Computed properties of Cs3TlF4 (R3m)

The starting structure is a guess, made by putting other elements into another crystal's structure, and relaxing or resizing it with learned potentials.

Method
Our DFT code relaxed the cell in HSE06, with our DFT code's soft PAW datasets, plane waves to 420 eV, Gaussian smearing of 0.02 eV. That geometry also served for G0W0@r2SCAN (VASP). A copy was also relaxed with r2SCAN (our DFT code) and the machine-learned potential PET-MAD-S 1.6.

Computing times, on virtual CPUs of a shared AMD EPYC server
Method | k-points | One run
HSE06 (our DFT code) | 4×4×4 | 48 s on 2 CPUs
r2SCAN (our DFT code) | 4×4×4 | 27 s on 1 CPU
TM (VASP) | 4×4×4 | not given
MS2 (GPAW) | 4×4×4 | not given
RS-DDH (our DFT code) | 2×2×2 | 35 s on 1 CPU
G0W0@r2SCAN (VASP) | 2×2×2 | not given
G0W0+BSE (VASP) | 4×4×4 | not given
PET-MAD-S 1.6 | n/a | under 1 s on 1 CPU
One run is the wall time to compute the 8-atom cell from scratch, at fixed geometry with those k-points, plus any analysis of its bands, orbitals and charges, which differs between methods. One run of RS-DDH (our DFT code) leaves out the run for its permittivity. The time of a method with +BSE in its name includes its semilocal bands and screening, but not the run whose gap it borrows.

The G0W0@r2SCAN gap is rough, as its basis and k-mesh aren't fully converged. Spin-orbit coupling is left out of the properties listed below, though the crystal holds Tl.

Structure
The crystal is trigonal, R3m (No. 160, hexagonal axes), with a = 8.545 Å, c = 10.398 Å. Its sites are F 3a (0, 0, 0.1680), 9b (0.5328, 0.0657, 0.1342); Cs 9b (0.3358, 0.1679, 0.3308); Tl 3a (0, 0, 0.6655). Cs has 6 F at 3.01 to 3.09 Å; Tl has 3 F at 2.43 Å.

Properties
Property | Method and value
Band gap (eV) | HSE06 gives 5.19, G0W0@r2SCAN gives 6.68, r2SCAN gives 4.59
Formation energy (eV/atom) | HSE06 gives −2.470, r2SCAN gives −2.622, PET-MAD-S 1.6 gives −2.647
Volume per atom (Å³) | HSE06 gives 27.39, r2SCAN gives 26.37, PET-MAD-S 1.6 gives 26.34
Bulk modulus (GPa) | PET-MAD-S 1.6 gives 22
Harmonic-mean electron mass (m_e) | r2SCAN gives 0.663
Harmonic-mean hole mass (m_e) | r2SCAN gives 1.32
Shear modulus (GPa) | PET-MAD-S 1.6 gives 9

In HSE06 the gap is indirect. Local-orbital optB88-vdW in the program SIESTA disagrees on the harmonic-mean hole mass, giving 0.98 m_e. Excitons were added by the Bethe-Salpeter equation (G0W0+BSE, in VASP), on PBEsol bands moved rigidly to the gap of G0W0@r2SCAN. In tests, such excitons' binding energies lay up to 35% above those of published calculations. The ions are held still. In a polar crystal their screening weakens the real binding, at times severalfold if it is well under 1 eV. The equation's k-mesh and limited bands can put its refractive index 5% off, or 10% near the absorption edge. Too narrow a borrowed gap puts the excitons too low by as much, and an index too high. In G0W0+BSE, the lowest direct exciton's binding energy is 1.61 eV, the lowest bright exciton's energy is 5.70 eV and the mean refractive index at 589 nm is 1.66. The binding energy counts from the smallest direct gap, and that exciton is bright.

Stability
At 0 K, HSE06 finds no imaginary vibration at the zone centre.